Relaxed structures from a DFT study of interstitial H near the interface of SiO2 on Si(110)

They can include metastable forms and reference structures, such as a clean host or a free molecule. Learned potentials proposed many of the starting structures, and made any amorphous part.

A periodic cell (H7O73Si152, charge -1), relaxed in r2SCAN:
232
Lattice="10.8886 0 0 0 11.5491 0 -0.1241 0.8352 31.0585" pbc="T T T"
H 9.544 2.964 0.049
Si 8.238 2.268 0.394
Si 1.489 4.111 0.533
Si 1.473 0.34 0.608
Si 7.961 6.079 0.635
Si 6.764 0.368 0.725
Si 2.893 2.225 0.733
Si 2.866 6.043 0.702
Si 1.46 7.915 0.699
Si 2.729 9.902 0.715
Si 6.782 4.075 0.836
Si 8.056 9.965 0.8
Si 6.709 8.048 0.856
Si 9.535 6.042 2.442
Si -0.007 0.343 2.516
Si 9.423 2.203 2.536
Si 0.001 4.085 2.45
Si -0.005 7.974 2.558
Si 9.544 9.932 2.615
Si 5.439 0.289 2.672
Si 4.076 2.203 2.749
Si 5.457 4.091 2.743
Si 4.116 6.019 2.694
Si 4.051 9.927 2.673
Si 5.395 7.998 2.767
Si 8.195 6.039 4.447
Si 1.313 0.285 4.496
Si 1.302 4.129 4.457
Si 2.679 6.039 4.547
Si 1.336 7.976 4.515
Si 6.82 0.28 4.569
Si 2.66 2.208 4.589
Si 8.206 2.184 4.553
Si 6.849 4.108 4.603
Si 6.842 7.974 4.593
Si 2.676 9.916 4.562
Si 8.187 9.91 4.552
Si -0.02 4.125 6.421
Si 9.514 6.052 6.414
Si -0.013 0.277 6.455
Si 5.43 0.276 6.469
Si 4.067 2.207 6.479
Si 9.518 2.196 6.486
Si 5.441 4.13 6.486
Si 4.068 6.049 6.461
Si -0.011 7.973 6.455
Si 5.44 7.973 6.488
Si 4.067 9.899 6.471
Si 9.522 9.9 6.482
Si 1.356 0.273 8.379
Si 6.784 0.276 8.397
Si 2.711 2.204 8.397
Si 8.148 2.201 8.396
Si 1.346 4.128 8.354
Si 6.788 4.127 8.409
Si 2.714 6.051 8.386
Si 8.149 6.054 8.352
Si 1.35 7.973 8.386
Si 6.785 7.975 8.418
Si 2.716 9.895 8.405
Si 8.147 9.9 8.396
Si 4.063 2.201 10.323
Si 9.51 2.198 10.308
Si -0.02 4.129 10.281
Si 5.425 4.128 10.328
Si 4.066 6.053 10.316
Si 9.508 6.055 10.279
Si -0.011 7.975 10.316
Si 5.43 7.976 10.349
Si 4.065 9.896 10.342
Si 9.515 9.897 10.312
Si -0.014 11.822 10.305
Si 5.424 11.822 10.321
Si 2.686 2.199 12.234
Si 8.145 2.196 12.224
Si 1.335 4.133 12.211
Si 6.79 4.127 12.244
Si 2.703 6.055 12.234
Si 8.151 6.055 12.208
Si 8.162 9.898 12.24
Si 1.335 11.816 12.241
Si 6.79 11.812 12.237
Si 1.338 7.978 12.26
Si 6.789 7.985 12.279
Si 2.704 9.899 12.274
Si 4.069 2.183 14.132
Si 9.521 2.192 14.123
Si -0.024 4.124 14.134
Si 4.082 6.07 14.143
Si 9.502 6.06 14.13
Si 5.412 4.114 14.157
Si -0.019 7.977 14.198
Si 5.42 7.994 14.215
Si 4.039 9.903 14.229
Si 9.499 9.892 14.18
Si -0.02 11.815 14.173
Si 5.421 11.822 14.153
Si 1.455 4.106 15.969
Si 2.711 6.066 16.038
Si 8.075 6.051 15.999
Si 2.767 2.163 16.074
Si 8.209 2.199 16.052
Si 6.783 4.095 16.064
Si 8.08 9.905 16.068
Si 1.319 11.847 16.118
Si 6.782 11.853 16.068
Si 1.297 7.969 16.169
Si 6.706 7.987 16.2
Si 2.67 9.899 16.184
Si 9.498 5.937 17.824
Si 0.171 4.189 17.872
Si 4.115 2.18 18.018
Si 9.627 2.329 17.955
Si 5.448 4.11 18.012
Si 4.022 5.984 17.975
Si 10.678 7.96 18.022
Si 9.411 9.961 17.977
Si 5.457 11.798 18.012
Si -0.053 11.819 18.056
Si 5.28 7.937 18.162
Si 3.991 9.975 18.169
O 8.585 5.517 19.143
H 3.214 2.191 19.211
O 8.595 2.767 19.172
O 0.997 4.331 19.31
O 3.091 5.941 19.332
O 6.431 11.719 19.341
O 6.36 4.132 19.395
O 8.525 10.087 19.372
O 0.86 11.604 19.413
O 6.08 7.665 19.598
O 3.131 10.283 19.557
Si 7.941 4.147 19.729
Si 1.902 5.323 20.226
Si 0.279 7.916 20.309
Si 7.421 10.848 20.273
Si 1.767 10.656 20.367
O 1.031 6.556 20.805
O 1.061 9.261 20.767
H 9.843 7.94 20.957
Si 6.089 8.181 21.125
O 6.63 9.707 21.106
O 8.237 4.149 21.29
O 8.079 11.881 21.325
O 2.503 4.5 21.467
O 1.96 11.459 21.744
O 4.606 8.207 21.794
O 6.971 7.201 22.086
O 3.112 2.09 22.38
O 4.955 3.983 22.383
Si 3.36 3.681 22.539
Si 8.716 4.605 22.744
Si 7.701 0.833 22.818
O 6.612 2.018 22.811
O 9.179 6.165 22.811
Si 2.088 0.974 22.951
O 9.966 3.714 23.209
Si 8.091 7.282 23.274
O 0.714 1.695 23.413
Si 6.081 3.414 23.418
Si 4.428 8.326 23.404
O 8.402 8.879 23.421
O 9.04 1.274 23.579
O 7.37 4.373 23.64
O 7.009 11.17 23.599
O 3.186 9.269 23.775
Si 10.22 2.3 23.964
O 4.109 6.849 24.008
O 5.807 8.921 24.027
O 2.922 4.038 24.064
Si 7.217 9.705 24.203
O 2.674 11.763 24.258
O 0.765 10.073 24.611
O 7.809 6.881 24.835
H 0.316 9.237 24.757
Si 2.363 10.253 24.769
O 5.324 3.263 24.851
Si 3.869 3.775 25.368
Si 3.583 6.682 25.54
O 10.152 2.577 25.562
O 1.979 6.952 25.615
O 7.595 9.884 25.761
O 10.268 7.25 25.91
O 9.126 4.939 26.068
O 3.966 5.216 26.111
Si 8.805 6.522 26.071
O 3.223 2.644 26.305
O 2.834 10.003 26.302
O 4.341 7.83 26.373
H 6.744 12.221 26.352
Si 9.416 3.475 26.7
Si 0.784 7.028 26.704
Si 6.779 10.835 26.812
O 5.287 10.267 26.924
Si 4.054 9.264 27.074
O 7.994 2.86 27.176
O 8.109 7.034 27.426
O 1.288 1.274 27.541
O 0.793 5.697 27.581
Si 2.57 2.236 27.719
O 1.055 8.247 27.716
O 10.348 3.584 28.03
O 7.46 10.73 28.271
O 9.82 11.958 28.338
O 2.079 3.593 28.455
O 9.71 9.356 28.494
O 5.683 2.916 28.565
Si 7.255 3.313 28.561
Si 0.714 4.448 28.588
O 3.857 8.9 28.636
O 3.616 1.43 28.659
O 7.332 4.92 28.651
Si 0.495 12.087 28.743
Si 7.384 6.516 28.775
O 5.881 7.126 28.854
Si 0.383 9.143 28.869
O 1.108 10.591 28.907
Si 8.928 10.719 28.904
Si 4.744 2.108 29.614
Si 4.75 7.983 29.644
O 7.966 2.612 29.806
O 0.579 4.938 30.117
O 8.272 6.948 30.07
O 0.632 1.304 30.165
O 0.509 8.495 30.338
O 3.741 6.991 30.433
O 5.59 1.039 30.474
O 8.891 10.79 30.507
O 3.96 3.091 30.637
H 3.536 10.747 30.621
O 5.511 8.983 30.653
H 5.669 5.018 30.784

A periodic cell (H7O73Si152, net moment 1 μB), relaxed in r2SCAN:
232
Lattice="10.8886 0 0 0 11.5491 0 -0.1241 0.8352 31.0585" pbc="T T T"
Si 8.397 2.67 0.422
Si 1.523 4.119 0.524
Si 1.496 0.321 0.585
Si 7.947 6.135 0.646
Si 2.892 2.215 0.743
Si 2.87 6.058 0.699
Si 1.437 7.906 0.674
Si 2.726 9.878 0.693
Si 6.653 0.254 0.798
Si 6.687 8.094 0.844
Si 8.096 9.973 0.789
Si 6.663 4.182 0.855
Si 0.033 4.108 2.441
Si 9.518 6.037 2.447
Si 0.03 0.295 2.489
Si 9.511 2.179 2.479
Si -0.007 7.958 2.551
Si 9.547 9.915 2.618
Si 5.355 0.281 2.729
Si 4.082 6.053 2.705
Si 3.995 9.907 2.68
Si 4.035 2.217 2.771
Si 5.397 4.117 2.779
Si 5.384 8.017 2.762
Si 1.298 0.288 4.508
Si 8.179 2.188 4.464
Si 1.296 4.143 4.473
Si 8.187 6.045 4.451
Si 1.303 7.975 4.528
Si 8.179 9.907 4.549
Si 6.807 0.272 4.563
Si 2.636 2.215 4.613
Si 6.836 4.12 4.594
Si 2.663 6.057 4.563
Si 6.829 7.977 4.588
Si 2.642 9.909 4.576
Si 9.499 2.199 6.423
Si 10.85 4.131 6.42
Si 9.495 6.054 6.422
Si 5.42 0.277 6.47
Si 10.854 0.278 6.453
Si 4.058 2.207 6.488
Si 5.434 4.126 6.486
Si 4.062 6.049 6.463
Si 5.429 7.975 6.486
Si 10.854 7.973 6.467
Si 4.055 9.899 6.469
Si 9.504 9.902 6.486
Si 1.343 0.275 8.375
Si 6.772 0.276 8.396
Si 2.7 2.203 8.403
Si 8.136 2.201 8.355
Si 1.335 4.126 8.352
Si 6.776 4.125 8.409
Si 2.704 6.048 8.386
Si 8.133 6.053 8.357
Si 1.342 7.972 8.387
Si 6.771 7.975 8.418
Si 2.704 9.897 8.402
Si 8.132 9.899 8.399
Si 4.053 2.199 10.328
Si 9.502 2.196 10.277
Si -0.03 4.127 10.277
Si 5.415 4.124 10.33
Si 4.056 6.05 10.316
Si 9.499 6.053 10.278
Si -0.019 7.973 10.316
Si 5.418 7.975 10.348
Si 4.055 9.896 10.339
Si 9.507 9.895 10.31
Si -0.024 11.82 10.301
Si 5.414 11.822 10.321
Si 2.677 2.196 12.237
Si 8.139 2.192 12.201
Si 1.327 4.13 12.208
Si 6.784 4.124 12.243
Si 2.695 6.051 12.233
Si 8.143 6.053 12.207
Si 8.155 9.894 12.238
Si 1.327 11.813 12.238
Si 6.785 11.809 12.233
Si 1.332 7.975 12.26
Si 6.782 7.982 12.276
Si 2.696 9.897 12.272
Si 4.066 2.179 14.132
Si 9.516 2.188 14.104
Si -0.03 4.12 14.131
Si 4.079 6.064 14.139
Si 9.497 6.056 14.128
Si 5.408 4.109 14.158
Si -0.023 7.973 14.198
Si 5.414 7.99 14.212
Si 4.034 9.9 14.226
Si 9.495 9.887 14.176
Si -0.025 11.812 14.17
Si 5.416 11.817 14.151
Si 8.205 2.194 16.035
Si 1.454 4.1 15.963
Si 8.069 6.047 15.995
Si 2.712 6.06 16.037
Si 2.768 2.159 16.076
Si 6.779 4.089 16.067
Si 8.075 9.9 16.062
Si 1.32 11.843 16.113
Si 6.778 11.849 16.066
Si 1.298 7.963 16.166
Si 6.701 7.983 16.196
Si 2.668 9.893 16.183
Si 9.496 5.931 17.817
Si 9.627 2.321 17.937
Si 0.167 4.184 17.863
Si 4.115 2.175 18.023
Si 5.45 4.104 18.025
Si 4.024 5.978 17.977
Si 10.677 7.953 18.016
Si 9.413 9.954 17.967
Si -0.053 11.813 18.049
Si 5.455 11.791 18.014
Si 5.28 7.932 18.162
Si 3.988 9.969 18.171
O 8.581 2.753 19.143
O 8.585 5.508 19.137
H 3.208 2.182 19.211
O 0.993 4.325 19.3
O 3.084 5.939 19.328
O 6.429 11.704 19.342
O 6.364 4.128 19.409
O 8.531 10.081 19.363
O 0.854 11.599 19.41
O 6.093 7.66 19.591
O 3.125 10.278 19.557
Si 7.951 4.133 19.722
Si 1.894 5.318 20.218
Si 0.273 7.909 20.303
Si 7.43 10.839 20.267
Si 1.759 10.65 20.366
O 1.022 6.549 20.801
O 1.053 9.254 20.767
H 9.835 7.933 20.947
Si 6.103 8.173 21.12
O 6.654 9.695 21.111
O 8.294 4.116 21.276
O 8.091 11.876 21.316
O 2.494 4.492 21.459
O 1.946 11.449 21.747
O 4.618 8.206 21.782
O 6.974 7.189 22.091
O 3.1 2.082 22.378
O 4.949 3.969 22.363
Si 3.354 3.672 22.524
Si 8.733 4.59 22.736
Si 7.704 0.824 22.807
O 6.609 2.004 22.799
O 9.187 6.153 22.81
Si 2.083 0.964 22.953
O 9.973 3.712 23.255
Si 8.091 7.258 23.28
O 0.712 1.681 23.437
Si 6.083 3.407 23.391
Si 4.435 8.32 23.389
O 8.408 8.851 23.447
O 9.033 1.272 23.583
O 7.37 4.368 23.606
O 7.018 11.156 23.587
O 3.188 9.256 23.764
Si 10.217 2.284 23.983
O 4.118 6.842 23.994
O 5.807 8.915 24.029
O 2.927 4.036 24.054
Si 7.219 9.696 24.2
O 2.68 11.755 24.259
H 0.345 9.197 24.605
O 0.768 10.058 24.609
O 5.339 3.271 24.835
O 7.808 6.836 24.841
Si 2.368 10.242 24.755
Si 3.884 3.78 25.347
Si 3.593 6.682 25.524
O 10.14 2.533 25.592
O 1.991 6.97 25.602
O 7.583 9.891 25.764
O 10.266 7.172 25.906
O 9.079 4.877 26.122
O 3.967 5.216 26.102
Si 8.797 6.468 26.075
O 3.259 2.644 26.296
O 2.837 9.989 26.292
H 6.694 12.234 26.298
O 4.36 7.824 26.361
Si 9.447 3.43 26.749
Si 0.794 7.012 26.687
Si 6.762 10.859 26.79
O 5.285 10.267 26.954
Si 4.056 9.253 27.06
O 8.079 2.787 27.351
O 8.115 6.999 27.436
O 1.338 1.267 27.54
O 0.864 5.68 27.566
Si 2.618 2.232 27.707
O 1.017 8.235 27.707
O 10.418 3.569 28.049
O 7.462 10.817 28.248
O 9.845 11.988 28.321
O 2.145 3.58 28.472
O 9.685 9.383 28.484
O 3.677 1.431 28.643
Si 0.784 4.443 28.579
O 3.85 8.87 28.622
O 5.792 2.886 28.695
Si 7.35 3.301 28.705
Si 0.521 12.087 28.726
O 7.414 4.906 28.766
Si 7.405 6.514 28.797
O 5.887 7.089 28.864
Si 0.357 9.142 28.852
O 1.104 10.582 28.902
Si 8.928 10.763 28.873
Si 4.765 2.083 29.645
Si 4.761 7.977 29.628
O 8.049 2.67 30.04
O 0.627 4.936 30.108
O 8.269 6.999 30.092
O 0.651 1.307 30.152
O 0.471 8.495 30.325
O 5.583 0.98 30.501
O 3.767 6.999 30.454
O 8.885 10.851 30.482
O 5.532 9.002 30.612
H 3.553 10.711 30.615
O 3.988 3.055 30.676
H 5.605 5.034 30.761
H 9.33 4.472 31.047

A periodic cell (H7O73Si152, charge +1), relaxed in r2SCAN:
232
Lattice="10.8886 0 0 0 11.5491 0 -0.1241 0.8352 31.0585" pbc="T T T"
Si 1.511 4.085 0.524
Si 1.494 0.332 0.632
Si 7.942 2.151 0.633
Si 2.871 6.023 0.655
Si 7.962 6.089 0.656
Si 2.719 9.883 0.682
Si 6.631 0.212 0.828
Si 2.916 2.204 0.769
Si 6.681 4.129 0.825
Si 1.461 7.901 0.758
Si 8.072 9.927 0.794
Si 6.685 8.043 0.867
Si 9.501 2.2 2.442
Si 0.032 4.111 2.436
Si 0.015 0.302 2.508
Si 9.509 6.026 2.469
Si 10.857 7.956 2.582
Si 9.535 9.921 2.614
Si 4.059 6.046 2.694
Si 3.987 9.873 2.688
Si 5.342 0.245 2.752
Si 4.057 2.211 2.789
Si 5.405 4.126 2.763
Si 5.382 7.99 2.78
Si 1.296 0.283 4.516
Si 8.176 2.194 4.452
Si 1.287 4.122 4.477
Si 8.179 6.041 4.476
Si 1.304 7.96 4.546
Si 6.809 0.267 4.573
Si 2.642 2.206 4.619
Si 6.825 4.122 4.594
Si 2.653 6.037 4.561
Si 6.823 7.971 4.607
Si 2.635 9.897 4.58
Si 8.177 9.899 4.556
Si 9.492 2.193 6.421
Si 10.846 4.121 6.428
Si 9.495 6.046 6.438
Si 5.422 0.274 6.481
Si 10.852 0.275 6.46
Si 4.056 2.201 6.498
Si 5.43 4.12 6.492
Si 4.057 6.04 6.464
Si 5.422 7.968 6.5
Si 10.848 7.967 6.479
Si 4.054 9.896 6.473
Si 9.503 9.897 6.491
Si 1.341 0.271 8.382
Si 6.771 0.271 8.406
Si 2.699 2.198 8.412
Si 8.132 2.195 8.358
Si 1.334 4.12 8.357
Si 6.774 4.12 8.414
Si 2.701 6.042 8.389
Si 8.128 6.048 8.367
Si 1.345 7.968 8.393
Si 6.768 7.97 8.427
Si 2.703 9.895 8.407
Si 8.129 9.894 8.403
Si 4.053 2.195 10.335
Si 9.501 2.192 10.279
Si -0.032 4.123 10.282
Si 5.414 4.12 10.335
Si 4.056 6.045 10.318
Si 9.5 6.05 10.284
Si -0.019 7.97 10.32
Si 4.054 9.893 10.345
Si 9.507 9.891 10.313
Si -0.025 11.817 10.307
Si 5.412 11.818 10.329
Si 5.415 7.972 10.355
Si 2.677 2.194 12.242
Si 8.139 2.19 12.205
Si 1.327 4.127 12.211
Si 6.786 4.121 12.246
Si 2.694 6.048 12.235
Si 8.143 6.051 12.211
Si 8.155 9.892 12.239
Si 1.327 11.811 12.243
Si 6.787 11.807 12.238
Si 1.333 7.972 12.262
Si 6.783 7.98 12.28
Si 2.695 9.896 12.276
Si 4.068 2.178 14.135
Si 9.517 2.187 14.109
Si -0.03 4.118 14.133
Si 4.082 6.063 14.139
Si 9.498 6.055 14.129
Si 5.41 4.108 14.161
Si -0.023 7.971 14.199
Si 5.414 7.99 14.214
Si 4.036 9.9 14.228
Si 9.497 9.886 14.175
Si -0.025 11.811 14.175
Si 5.417 11.816 14.153
Si 8.203 2.193 16.04
Si 1.458 4.101 15.963
Si 8.07 6.048 15.995
Si 2.716 6.059 16.037
Si 2.77 2.159 16.078
Si 6.782 4.09 16.069
Si 8.076 9.9 16.057
Si 1.324 11.843 16.117
Si 6.777 11.847 16.068
Si 1.305 7.962 16.162
Si 6.703 7.984 16.196
Si 2.671 9.894 16.185
Si 9.501 5.937 17.814
Si 9.628 2.324 17.941
Si 0.168 4.186 17.86
Si 4.116 2.177 18.026
Si 5.453 4.105 18.027
Si 4.028 5.979 17.979
Si 10.687 7.957 18.012
Si 9.421 9.953 17.956
Si 5.451 11.79 18.016
Si -0.052 11.817 18.052
Si 5.285 7.932 18.164
Si 3.986 9.965 18.179
O 8.587 5.519 19.132
H 3.207 2.185 19.212
O 8.59 2.762 19.152
O 0.992 4.33 19.299
O 3.088 5.941 19.329
O 8.535 10.071 19.349
O 6.435 11.706 19.338
O 6.368 4.133 19.409
O 0.848 11.598 19.419
O 6.107 7.661 19.591
O 3.112 10.261 19.564
Si 7.955 4.144 19.719
Si 1.895 5.32 20.215
Si 0.272 7.908 20.301
Si 7.442 10.838 20.251
Si 1.751 10.646 20.371
O 1.028 6.553 20.803
O 1.031 9.261 20.796
H 9.829 7.921 20.937
Si 6.124 8.179 21.114
O 6.672 9.7 21.109
O 8.296 4.143 21.276
O 8.119 11.875 21.293
O 2.493 4.487 21.454
O 4.64 8.216 21.782
O 1.936 11.444 21.761
O 6.994 7.207 22.1
O 3.117 2.084 22.393
O 4.959 3.977 22.351
Si 3.365 3.68 22.516
Si 8.737 4.606 22.735
Si 7.72 0.833 22.774
O 6.638 2.023 22.761
O 9.201 6.165 22.833
Si 2.095 0.969 22.956
O 9.975 3.717 23.249
Si 8.108 7.277 23.289
O 0.723 1.683 23.443
Si 6.098 3.412 23.369
Si 4.465 8.331 23.386
O 8.431 8.873 23.457
O 9.052 1.259 23.562
O 7.376 4.38 23.609
O 7.02 11.174 23.558
O 3.216 9.265 23.763
Si 10.219 2.288 23.965
O 2.948 4.06 24.048
O 4.162 6.853 23.997
O 5.829 8.932 24.041
H 0.346 9.645 23.981
Si 7.235 9.726 24.191
O 2.669 11.742 24.263
O 5.352 3.242 24.812
O 0.811 9.864 24.791
Si 2.39 10.225 24.77
O 7.818 6.862 24.855
Si 3.913 3.786 25.328
Si 3.651 6.676 25.525
O 10.126 2.524 25.578
O 2.047 6.933 25.619
O 7.599 9.961 25.754
O 10.3 7.131 25.891
O 9.058 4.876 26.125
O 4.042 5.213 26.095
Si 8.818 6.473 26.068
H 6.622 0.742 26.233
O 3.255 2.676 26.289
O 2.869 10.002 26.309
O 4.4 7.825 26.374
Si 9.464 3.436 26.735
Si 0.825 7.018 26.655
Si 6.751 10.931 26.752
O 5.313 10.273 26.975
Si 4.09 9.256 27.061
O 8.133 2.803 27.422
O 8.189 7.044 27.449
O 1.398 1.28 27.595
Si 2.666 2.276 27.721
O 0.894 5.765 27.657
O 1.022 8.283 27.661
O 10.486 3.583 27.991
O 7.46 10.962 28.212
O 9.646 9.457 28.404
O 9.874 12.045 28.353
O 2.181 3.618 28.499
O 3.77 1.493 28.612
Si 0.806 4.465 28.586
O 3.874 8.868 28.625
Si 0.314 9.228 28.703
Si 7.482 3.361 28.795
O 7.473 4.968 28.787
Si 7.491 6.566 28.814
Si 0.544 12.141 28.769
O 5.943 2.893 28.878
O 5.981 7.149 28.924
Si 8.903 10.847 28.858
O 1.09 10.6 28.965
Si 4.784 7.987 29.639
Si 4.821 2.075 29.69
O 8.326 2.872 30.103
O 0.559 4.897 30.133
O 8.407 7.035 30.114
O 0.666 1.337 30.194
O 0.298 8.49 30.274
O 3.774 6.982 30.421
H 10.411 7.898 30.376
O 5.536 0.899 30.537
O 8.855 10.824 30.467
H 3.51 10.674 30.58
O 4.006 3.038 30.704
O 5.496 9.009 30.665
H 5.596 5.027 30.756

A periodic cell (H7O73Si152, charge +1), relaxed in r2SCAN:
232
Lattice="10.8886 0 0 0 11.5491 0 -0.1241 0.8352 31.0585" pbc="T T T"
Si 1.518 4.104 0.523
Si 1.495 0.319 0.6
Si 7.955 2.162 0.636
Si 2.877 6.039 0.712
Si 7.951 6.134 0.747
Si 1.466 7.894 0.706
Si 2.732 9.878 0.703
Si 6.613 0.244 0.848
Si 2.901 2.209 0.754
Si 6.697 4.148 0.802
Si 8.069 9.976 0.835
Si 6.676 8.091 0.859
Si 9.514 2.211 2.447
Si 0.045 4.117 2.434
Si 0.027 0.311 2.493
Si 9.559 6.054 2.49
Si 0.008 7.987 2.565
Si 9.546 9.93 2.639
Si 4.088 6.044 2.712
Si 3.991 9.902 2.696
Si 5.338 0.269 2.773
Si 4.054 2.232 2.775
Si 5.433 4.136 2.766
Si 5.379 8.009 2.781
Si 1.306 0.3 4.507
Si 8.194 2.203 4.46
Si 1.295 4.141 4.481
Si 8.186 6.056 4.476
Si 1.31 7.977 4.545
Si 6.818 0.286 4.581
Si 2.65 2.226 4.617
Si 6.846 4.127 4.598
Si 2.664 6.054 4.566
Si 6.833 7.989 4.6
Si 2.643 9.912 4.588
Si 8.184 9.917 4.57
Si 9.507 2.205 6.426
Si 10.854 4.136 6.43
Si 9.505 6.062 6.439
Si -0.023 0.288 6.457
Si 5.428 0.289 6.486
Si 4.062 2.215 6.497
Si 5.437 4.134 6.49
Si 4.064 6.054 6.468
Si 5.428 7.981 6.494
Si 10.861 7.981 6.48
Si 4.061 9.911 6.477
Si 9.514 9.911 6.499
Si 1.35 0.283 8.381
Si 6.777 0.284 8.409
Si 2.704 2.212 8.411
Si 8.139 2.207 8.357
Si 1.341 4.134 8.359
Si 6.781 4.132 8.412
Si 2.708 6.055 8.392
Si 8.133 6.061 8.365
Si 1.351 7.98 8.396
Si 6.775 7.984 8.423
Si 2.71 9.906 8.41
Si 8.137 9.908 8.407
Si -0.021 0.279 10.304
Si 5.416 0.281 10.33
Si 4.058 2.207 10.334
Si 9.506 2.204 10.278
Si -0.027 4.135 10.281
Si 5.419 4.132 10.332
Si 4.062 6.057 10.319
Si 9.505 6.061 10.284
Si -0.015 7.981 10.322
Si 4.059 9.904 10.346
Si 9.512 9.903 10.316
Si 5.42 7.983 10.351
Si 2.679 2.204 12.24
Si 8.141 2.2 12.201
Si 1.33 4.138 12.21
Si 6.788 4.131 12.243
Si 2.697 6.058 12.233
Si 8.145 6.06 12.211
Si 8.158 9.902 12.24
Si 1.33 11.822 12.24
Si 6.789 11.817 12.238
Si 1.336 7.982 12.263
Si 6.786 7.99 12.276
Si 2.697 9.905 12.275
Si 4.069 2.187 14.134
Si 9.518 2.196 14.102
Si -0.03 4.127 14.131
Si 4.082 6.072 14.137
Si 9.499 6.064 14.13
Si 5.41 4.117 14.157
Si -0.023 7.981 14.198
Si 5.415 7.998 14.207
Si 4.037 9.908 14.226
Si 9.498 9.896 14.176
Si -0.024 11.82 14.17
Si 5.418 11.826 14.153
Si 8.205 2.201 16.032
Si 1.455 4.108 15.961
Si 2.711 6.067 16.031
Si 8.07 6.055 15.997
Si 2.767 2.167 16.075
Si 6.782 4.097 16.065
Si 8.075 9.909 16.058
Si 1.321 11.851 16.112
Si 6.777 11.856 16.068
Si 1.301 7.97 16.162
Si 6.704 7.992 16.186
Si 2.668 9.903 16.18
Si 9.498 5.939 17.819
Si 9.629 2.328 17.932
Si 0.169 4.192 17.862
Si 4.112 2.185 18.022
Si 5.448 4.113 18.019
Si 4.024 5.987 17.969
Si 10.681 7.963 18.011
Si 9.414 9.96 17.961
Si -0.054 11.821 18.047
Si 5.449 11.801 18.014
Si 5.278 7.942 18.143
Si 3.983 9.975 18.169
O 8.577 2.757 19.133
O 8.59 5.514 19.141
H 3.204 2.194 19.209
O 0.995 4.336 19.3
O 3.086 5.954 19.321
O 6.427 11.715 19.341
O 6.361 4.139 19.403
O 8.528 10.082 19.355
O 0.849 11.605 19.413
O 6.101 7.671 19.567
O 3.111 10.264 19.558
Si 7.947 4.136 19.712
Si 1.898 5.332 20.212
Si 0.271 7.916 20.297
Si 7.428 10.843 20.256
Si 1.752 10.652 20.364
O 1.028 6.561 20.8
O 1.029 9.268 20.793
H 9.829 7.93 20.935
Si 6.111 8.177 21.094
O 6.65 9.702 21.105
O 8.285 4.106 21.27
O 8.097 11.871 21.311
O 2.504 4.507 21.453
O 4.63 8.194 21.769
O 1.939 11.449 21.753
O 6.993 7.194 22.055
O 3.108 2.095 22.373
O 4.962 3.976 22.36
Si 3.365 3.688 22.514
Si 8.737 4.587 22.719
Si 7.709 0.822 22.797
O 6.616 2.002 22.796
O 9.202 6.147 22.788
Si 2.097 0.976 22.945
O 9.98 3.713 23.243
Si 8.112 7.265 23.235
O 0.721 1.678 23.44
Si 6.093 3.407 23.384
Si 4.456 8.321 23.373
O 8.432 8.858 23.419
O 9.046 1.262 23.569
O 7.383 4.364 23.607
O 7.032 11.159 23.594
O 3.224 9.277 23.747
H 0.379 9.645 23.921
Si 10.221 2.284 23.964
O 2.942 4.056 24.046
O 4.13 6.852 23.995
O 5.832 8.903 24.017
Si 7.239 9.691 24.182
O 2.687 11.757 24.249
O 0.813 9.888 24.742
Si 2.395 10.24 24.75
O 5.348 3.262 24.83
O 7.814 6.84 24.797
Si 3.898 3.791 25.334
Si 3.615 6.683 25.523
O 10.13 2.529 25.577
O 2.013 6.943 25.619
O 7.608 9.869 25.751
O 10.271 7.14 25.905
Si 8.802 6.464 26.017
O 9.041 4.873 26.123
O 4.013 5.222 26.099
O 3.244 2.677 26.293
O 2.865 10.022 26.291
H 6.761 12.222 26.333
O 4.371 7.83 26.371
Si 9.465 3.435 26.734
Si 0.803 7.035 26.675
Si 6.8 10.833 26.785
O 5.317 10.261 26.96
Si 4.072 9.267 27.05
O 8.127 2.803 27.416
O 8.083 7.037 27.369
O 1.38 1.274 27.585
O 0.872 5.757 27.647
Si 2.645 2.27 27.721
O 0.995 8.293 27.667
O 10.468 3.587 28
O 7.492 10.743 28.252
O 9.877 11.919 28.308
O 2.164 3.614 28.498
O 3.756 1.497 28.616
Si 0.795 4.468 28.592
O 3.846 8.89 28.619
Si 7.35 6.526 28.683
O 9.665 9.299 28.683
Si 0.544 12.083 28.745
Si 7.478 3.335 28.796
O 7.479 4.958 28.817
O 5.934 2.898 28.869
O 5.873 7.099 28.871
Si 0.401 9.129 28.885
O 1.114 10.574 28.942
Si 8.933 10.753 28.922
Si 4.733 7.998 29.634
Si 4.809 2.082 29.69
H 8.895 7.892 29.719
O 8.328 7.127 29.992
O 8.325 2.858 30.101
O 0.556 4.896 30.139
O 0.639 1.3 30.169
O 0.53 8.431 30.334
O 5.545 0.919 30.539
O 3.759 7.006 30.451
O 8.851 10.922 30.518
O 5.549 8.993 30.607
H 3.551 10.702 30.619
O 4.009 3.058 30.701
H 5.6 5.075 30.747
